Relaxed surfaces of Ta3B2 (P4/mbm)

Miller indices refer to the conventional cell with roughly a = 6.2 Å, c = 3.3 Å. A slab's termination, or an adsorbate's site, needn't be the most stable one. Unless it was free, the lattice is the bulk crystal's, which may come from another functional.

A (201) slab with NH added as an adsorbate (B16HNTa24), relaxed in RPBE with the first 20 atoms held:
42
Lattice="6.2354 0 0 0 9.1062 0 0 0 22.7022" pbc="T T F"
B 5.523 0.745 6.355
B 3.83 5.298 6.355
Ta 4.342 2.848 6.493
Ta 5.011 7.401 6.493
Ta 3.142 0.306 6.629
Ta 6.211 4.859 6.629
Ta 1.033 2.232 7.081
B 2.464 4.37 7.077
Ta 2.084 6.785 7.081
B 0.654 8.923 7.077
B 5.562 3.18 8.488
B 3.791 7.733 8.488
Ta 5.127 0.719 8.706
Ta 4.226 5.272 8.706
Ta 3.12 2.692 8.936
Ta 6.233 7.245 8.936
Ta 2.006 0.119 9.272
Ta 1.112 4.672 9.272
B 0.667 2.238 9.447
B 2.451 6.792 9.447
B 5.572 5.581 10.748
B 3.785 1.034 10.781
Ta 5.12 3.151 10.929
Ta 4.229 7.709 10.929
Ta 6.229 0.581 11.274
Ta 3.118 5.136 11.262
Ta 2.013 2.542 11.494
Ta 1.117 7.112 11.497
B 2.436 0.092 11.73
B 0.674 4.657 11.715
B 5.593 7.937 13.022
B 3.751 3.479 13.063
Ta 5.214 5.608 13.114
Ta 4.16 1.034 13.222
Ta 0.03 2.971 13.602
Ta 3.095 7.51 13.578
Ta 1.148 0.407 13.749
Ta 1.893 4.993 13.712
B 2.391 2.571 13.813
B 0.715 7.097 13.848
N 5.672 1.34 14.774
H 5.48 1.271 15.777

A (201) slab with NH added as an adsorbate (B16HNTa24), relaxed in RPBE with the first 20 atoms held:
42
Lattice="6.2354 0 0 0 9.1062 0 0 0 22.7022" pbc="T T F"
B 5.523 0.745 6.355
B 3.83 5.298 6.355
Ta 4.342 2.848 6.493
Ta 5.011 7.401 6.493
Ta 3.142 0.306 6.629
Ta 6.211 4.859 6.629
Ta 1.033 2.232 7.081
B 2.464 4.37 7.077
Ta 2.084 6.785 7.081
B 0.654 8.923 7.077
B 5.562 3.18 8.488
B 3.791 7.733 8.488
Ta 5.127 0.719 8.706
Ta 4.226 5.272 8.706
Ta 3.12 2.692 8.936
Ta 6.233 7.245 8.936
Ta 2.006 0.119 9.272
Ta 1.112 4.672 9.272
B 0.667 2.238 9.447
B 2.451 6.792 9.447
B 3.788 1.033 10.753
B 5.573 5.58 10.75
Ta 5.125 3.148 10.92
Ta 4.235 7.699 10.917
Ta 0.009 0.578 11.262
Ta 3.112 5.125 11.266
Ta 2.005 2.55 11.491
Ta 1.104 7.096 11.541
B 2.45 0.096 11.714
B 0.672 4.634 11.719
Ta 4.153 1.042 13.118
B 3.76 3.452 13.138
Ta 5.157 5.538 13.11
B 5.524 8.035 13.077
Ta 0.021 2.95 13.565
Ta 3.156 7.518 13.585
Ta 1.236 0.411 13.713
Ta 1.91 4.953 13.724
B 2.379 2.532 13.844
B 0.545 7.055 13.903
N 1.572 7.279 14.953
H 1.389 7.219 15.954

A (201) slab with NH2 added as an adsorbate (B16H2NTa24), relaxed in RPBE with the first 20 atoms held:
43
Lattice="6.2354 0 0 0 9.1062 0 0 0 22.7022" pbc="T T F"
B 5.523 0.745 6.355
B 3.83 5.298 6.355
Ta 4.342 2.848 6.493
Ta 5.011 7.401 6.493
Ta 3.142 0.306 6.629
Ta 6.211 4.859 6.629
Ta 1.033 2.232 7.081
B 2.464 4.37 7.077
Ta 2.084 6.785 7.081
B 0.654 8.923 7.077
B 5.562 3.18 8.488
B 3.791 7.733 8.488
Ta 5.127 0.719 8.706
Ta 4.226 5.272 8.706
Ta 3.12 2.692 8.936
Ta 6.233 7.245 8.936
Ta 2.006 0.119 9.272
Ta 1.112 4.672 9.272
B 0.667 2.238 9.447
B 2.451 6.792 9.447
B 3.782 1.03 10.746
B 5.569 5.582 10.757
Ta 5.126 3.15 10.93
Ta 4.232 7.702 10.927
Ta 6.234 0.582 11.279
Ta 3.116 5.131 11.266
Ta 2.009 2.544 11.497
Ta 1.112 7.112 11.506
B 2.442 0.083 11.707
B 0.671 4.644 11.72
Ta 4.097 1.021 13.091
B 3.79 3.458 13.09
Ta 5.209 5.588 13.12
B 5.577 7.99 13.116
Ta 3.099 7.502 13.569
Ta 0.025 2.934 13.654
Ta 1.89 4.967 13.71
Ta 1.211 0.423 13.761
B 2.438 2.558 13.82
B 0.715 7.07 13.857
N 0.032 1.478 15.353
H 5.459 1 15.759
H 0.579 1.851 16.133

A (201) slab with NH2 added as an adsorbate (B16H2NTa24), relaxed in RPBE with the first 20 atoms held:
43
Lattice="6.2354 0 0 0 9.1062 0 0 0 22.7022" pbc="T T F"
B 5.523 0.745 6.355
B 3.83 5.298 6.355
Ta 4.342 2.848 6.493
Ta 5.011 7.401 6.493
Ta 3.142 0.306 6.629
Ta 6.211 4.859 6.629
Ta 1.033 2.232 7.081
B 2.464 4.37 7.077
Ta 2.084 6.785 7.081
B 0.654 8.923 7.077
B 5.562 3.18 8.488
B 3.791 7.733 8.488
Ta 5.127 0.719 8.706
Ta 4.226 5.272 8.706
Ta 3.12 2.692 8.936
Ta 6.233 7.245 8.936
Ta 2.006 0.119 9.272
Ta 1.112 4.672 9.272
B 0.667 2.238 9.447
B 2.451 6.792 9.447
B 3.782 1.034 10.758
B 5.574 5.579 10.757
Ta 5.117 3.144 10.936
Ta 4.234 7.703 10.934
Ta 6.229 0.582 11.285
Ta 3.119 5.133 11.265
Ta 2.011 2.542 11.489
Ta 1.114 7.104 11.498
B 2.438 0.086 11.693
B 0.677 4.643 11.718
B 3.735 3.47 13.075
Ta 5.219 5.583 13.122
B 5.597 7.98 13.11
Ta 4.11 1.039 13.182
Ta 0.022 2.931 13.624
Ta 3.106 7.498 13.57
Ta 1.282 0.398 13.678
Ta 1.899 4.984 13.715
B 2.358 2.571 13.826
B 0.717 7.08 13.861
N 5.209 1.65 15.075
H 5.552 0.897 15.678
H 4.607 2.231 15.668
